Relaxed structures: Fm-3m NbC(100) on I4/mmm Sr4P2O(001)

9 cells of NbC(100) on 4 of Sr4P2O(001), with [01-1] along [010]; the film is strained by +1.0% and +1.0% in the plane and −0.1% along its normal. The learned potential PET-MAD placed the film on the substrate, for up to three pairs of terminations. DFT then relaxed up to 6 Å on each side of the interface, with the rest of the substrate held and the rest of the film rigid, and the same atoms of each slab alone.

The interface (54 C, 54 Nb, 12 O, 24 P and 48 Sr atoms), relaxed in r2SCAN+rVV10:
192
Lattice="9.592 0 0 0 9.592 0 0 0 50.4" pbc="T T F"
Sr 0.003 0.01 7.573
Sr 4.799 0.01 7.573
Sr 0.003 4.805 7.573
Sr 4.799 4.805 7.573
P 2.391 2.393 8.139
P 7.187 2.393 8.139
P 2.391 7.189 8.139
P 7.187 7.189 8.139
O -0.001 4.795 10.165
O 4.795 4.795 10.165
O -0.001 9.591 10.165
O 4.795 9.591 10.165
Sr 2.397 0 10.282
Sr 7.193 0 10.282
Sr 4.793 2.398 10.285
Sr 9.589 2.398 10.285
Sr 2.397 4.796 10.282
Sr 7.193 4.796 10.282
Sr 4.793 7.194 10.285
Sr 9.589 7.194 10.285
P 2.398 2.398 12.493
P 7.194 2.398 12.493
P 2.398 7.194 12.493
P 7.194 7.194 12.493
Sr 0 0 13.129
Sr 4.796 0 13.129
Sr 0 4.796 13.129
Sr 4.796 4.796 13.129
Sr 2.398 2.398 15.521
Sr 7.194 2.398 15.521
Sr 2.398 7.194 15.521
Sr 7.194 7.194 15.521
P 0 0 16.157
P 4.796 0 16.157
P 0 4.796 16.157
P 4.796 4.796 16.157
Sr 2.398 0 18.312
Sr 7.194 0 18.312
Sr 0 2.398 18.312
O 2.398 2.398 18.312
Sr 4.796 2.398 18.312
O 7.194 2.398 18.312
Sr 2.398 4.796 18.312
Sr 7.194 4.796 18.312
Sr 0 7.194 18.312
O 2.398 7.194 18.312
Sr 4.796 7.194 18.312
O 7.194 7.194 18.312
P 0 0 20.467
P 4.796 0 20.467
P 0 4.796 20.467
P 4.796 4.796 20.467
Sr 2.398 2.398 21.103
Sr 7.194 2.398 21.103
Sr 2.398 7.194 21.103
Sr 7.194 7.194 21.103
Sr 0 0 23.495
Sr 4.796 0 23.495
Sr 0 4.796 23.495
Sr 4.796 4.796 23.495
P 2.398 2.398 24.131
P 7.194 2.398 24.131
P 2.398 7.194 24.131
P 7.194 7.194 24.131
O 4.789 4.79 26.102
O 4.805 0.001 26.247
Sr 2.42 0.057 26.231
Sr 4.877 2.4 26.232
Sr 9.498 2.412 26.248
Sr 2.4 4.738 26.244
O 9.591 4.797 26.251
Sr 7.184 4.87 26.255
Sr 4.74 7.185 26.269
O 0.022 0.015 26.432
Sr 0.064 7.19 26.361
Sr 7.197 9.494 26.379
P 2.471 2.444 28.451
P 7.137 2.464 28.465
P 2.456 7.123 28.469
P 7.087 7.093 28.481
Sr 4.769 4.761 28.918
Sr 4.75 0.05 28.993
Sr 0.212 0.174 28.986
Sr 9.584 4.743 28.995
C 4.656 1.38 31.583
C 1.424 4.61 31.582
C 4.657 4.611 31.554
C 7.894 4.617 31.597
C 4.662 7.848 31.599
C 1.436 1.389 31.657
C 7.872 1.383 31.682
Nb 2.98 2.936 31.652
Nb 6.336 2.933 31.685
Nb 2.977 6.289 31.694
Nb 6.339 6.29 31.717
C 1.429 7.826 31.691
C 7.871 7.823 31.736
Nb 9.443 2.936 31.857
Nb 9.441 6.303 31.891
Nb 2.98 9.393 31.86
Nb 6.347 9.39 31.883
Nb 9.436 9.388 32.003
C 3.074 3.025 33.82
C 6.217 3.023 33.831
Nb 4.665 4.622 33.794
C 3.069 6.169 33.834
C 6.238 6.187 33.849
Nb 4.653 1.437 33.893
C 9.468 3.014 33.907
Nb 1.484 4.602 33.897
Nb 7.826 4.573 33.912
C 9.454 6.223 33.924
Nb 4.625 7.778 33.914
C 3.058 9.423 33.908
C 6.267 9.409 33.92
Nb 1.5 1.461 33.971
Nb 7.815 1.505 33.988
Nb 7.775 7.737 34.001
Nb 1.556 7.766 33.991
C 9.442 9.393 33.982
C 4.65 1.41 36.13
Nb 3.07 3.031 36.086
Nb 6.252 3.02 36.082
Nb 9.443 2.985 36.099
C 1.453 4.608 36.131
C 4.652 4.601 36.107
C 7.863 4.615 36.138
Nb 3.072 6.204 36.082
Nb 6.227 6.187 36.09
Nb 9.461 6.229 36.106
C 4.664 7.818 36.138
Nb 3.036 9.392 36.101
Nb 6.28 9.412 36.105
Nb 9.451 9.41 36.129
C 1.472 1.422 36.157
C 7.846 1.413 36.163
C 1.457 7.802 36.164
C 7.848 7.797 36.168
Nb 1.459 1.412 38.353
Nb 4.656 1.412 38.353
Nb 7.853 1.412 38.353
C 3.057 3.011 38.353
C 6.255 3.011 38.353
C 9.452 3.011 38.353
Nb 1.459 4.609 38.353
Nb 4.656 4.609 38.353
Nb 7.853 4.609 38.353
C 3.057 6.208 38.353
C 6.255 6.208 38.353
C 9.452 6.208 38.353
Nb 1.459 7.807 38.353
Nb 4.656 7.807 38.353
Nb 7.853 7.807 38.353
C 3.057 9.405 38.353
C 6.255 9.405 38.353
C 9.452 9.405 38.353
Nb 3.06 3.011 40.544
Nb 6.257 3.011 40.544
Nb 9.455 3.011 40.544
Nb 3.06 6.208 40.544
Nb 6.257 6.208 40.544
Nb 9.455 6.208 40.544
Nb 3.06 9.405 40.544
Nb 6.257 9.405 40.544
Nb 9.455 9.405 40.544
C 1.461 1.412 40.603
C 4.659 1.412 40.603
C 7.856 1.412 40.603
C 1.461 4.609 40.603
C 4.659 4.609 40.603
C 7.856 4.609 40.603
C 1.461 7.806 40.603
C 4.659 7.806 40.603
C 7.856 7.806 40.603
Nb 1.463 1.415 42.658
Nb 4.66 1.415 42.658
Nb 7.857 1.415 42.658
Nb 1.463 4.612 42.658
Nb 4.66 4.612 42.658
Nb 7.857 4.612 42.658
Nb 1.463 7.809 42.658
Nb 4.66 7.809 42.658
Nb 7.857 7.809 42.658
C 3.062 3.01 42.867
C 6.259 3.01 42.867
C 9.456 3.01 42.867
C 3.062 6.208 42.867
C 6.259 6.208 42.867
C 9.456 6.208 42.867
C 3.062 9.405 42.867
C 6.259 9.405 42.867
C 9.456 9.405 42.867

The strained slab of Fm-3m NbC(100) alone (54 C and 54 Nb atoms), relaxed in r2SCAN+rVV10:
108
Lattice="9.592 0 0 0 9.592 0 0 0 25.6" pbc="T T F"
C 1.485 1.441 7.216
C 4.682 1.441 7.216
C 7.88 1.441 7.216
C 1.485 4.638 7.216
C 4.682 4.638 7.216
C 7.88 4.638 7.216
C 1.485 7.836 7.216
C 4.682 7.836 7.216
C 7.88 7.836 7.216
Nb 3.084 3.04 7.396
Nb 6.281 3.04 7.396
Nb 9.478 3.04 7.396
Nb 3.084 6.237 7.396
Nb 6.281 6.237 7.396
Nb 9.478 6.237 7.396
Nb 3.084 9.435 7.396
Nb 6.281 9.435 7.396
Nb 9.478 9.435 7.396
Nb 1.485 1.441 9.528
Nb 4.682 1.441 9.528
Nb 7.88 1.441 9.528
C 3.083 3.04 9.455
C 6.281 3.04 9.455
C 9.478 3.04 9.455
Nb 1.485 4.639 9.528
Nb 4.682 4.639 9.528
Nb 7.88 4.639 9.528
C 3.083 6.237 9.455
C 6.281 6.237 9.455
C 9.478 6.237 9.455
Nb 1.485 7.836 9.528
Nb 4.682 7.836 9.528
Nb 7.88 7.836 9.528
C 3.083 9.435 9.455
C 6.281 9.435 9.455
C 9.478 9.435 9.455
C 1.484 1.441 11.717
C 4.682 1.441 11.717
C 7.879 1.441 11.717
Nb 3.083 3.04 11.668
Nb 6.28 3.04 11.668
Nb 9.477 3.04 11.668
C 1.484 4.639 11.717
C 4.682 4.639 11.717
C 7.879 4.639 11.717
Nb 3.083 6.237 11.668
Nb 6.28 6.237 11.668
Nb 9.477 6.237 11.668
C 1.484 7.836 11.717
C 4.682 7.836 11.717
C 7.879 7.836 11.717
Nb 3.083 9.434 11.668
Nb 6.28 9.434 11.668
Nb 9.477 9.434 11.668
Nb 1.484 1.441 13.923
Nb 4.682 1.441 13.923
Nb 7.879 1.441 13.923
C 3.083 3.04 13.923
C 6.28 3.04 13.923
C 9.478 3.04 13.923
Nb 1.484 4.639 13.923
Nb 4.682 4.639 13.923
Nb 7.879 4.639 13.923
C 3.083 6.237 13.923
C 6.28 6.237 13.923
C 9.478 6.237 13.923
Nb 1.484 7.836 13.923
Nb 4.682 7.836 13.923
Nb 7.879 7.836 13.923
C 3.083 9.435 13.923
C 6.28 9.435 13.923
C 9.478 9.435 13.923
Nb 3.086 3.04 16.115
Nb 6.283 3.04 16.115
Nb 9.48 3.04 16.115
Nb 3.086 6.237 16.115
Nb 6.283 6.237 16.115
Nb 9.48 6.237 16.115
Nb 3.086 9.435 16.115
Nb 6.283 9.435 16.115
Nb 9.48 9.435 16.115
C 1.487 1.441 16.174
C 4.684 1.441 16.174
C 7.882 1.441 16.174
C 1.487 4.638 16.174
C 4.684 4.638 16.174
C 7.882 4.638 16.174
C 1.487 7.836 16.174
C 4.684 7.836 16.174
C 7.882 7.836 16.174
Nb 1.489 1.444 18.229
Nb 4.686 1.444 18.229
Nb 7.883 1.444 18.229
Nb 1.489 4.641 18.229
Nb 4.686 4.641 18.229
Nb 7.883 4.641 18.229
Nb 1.489 7.839 18.229
Nb 4.686 7.839 18.229
Nb 7.883 7.839 18.229
C 3.087 3.04 18.437
C 6.285 3.04 18.437
C 9.482 3.04 18.437
C 3.087 6.237 18.437
C 6.285 6.237 18.437
C 9.482 6.237 18.437
C 3.087 9.434 18.437
C 6.285 9.434 18.437
C 9.482 9.434 18.437
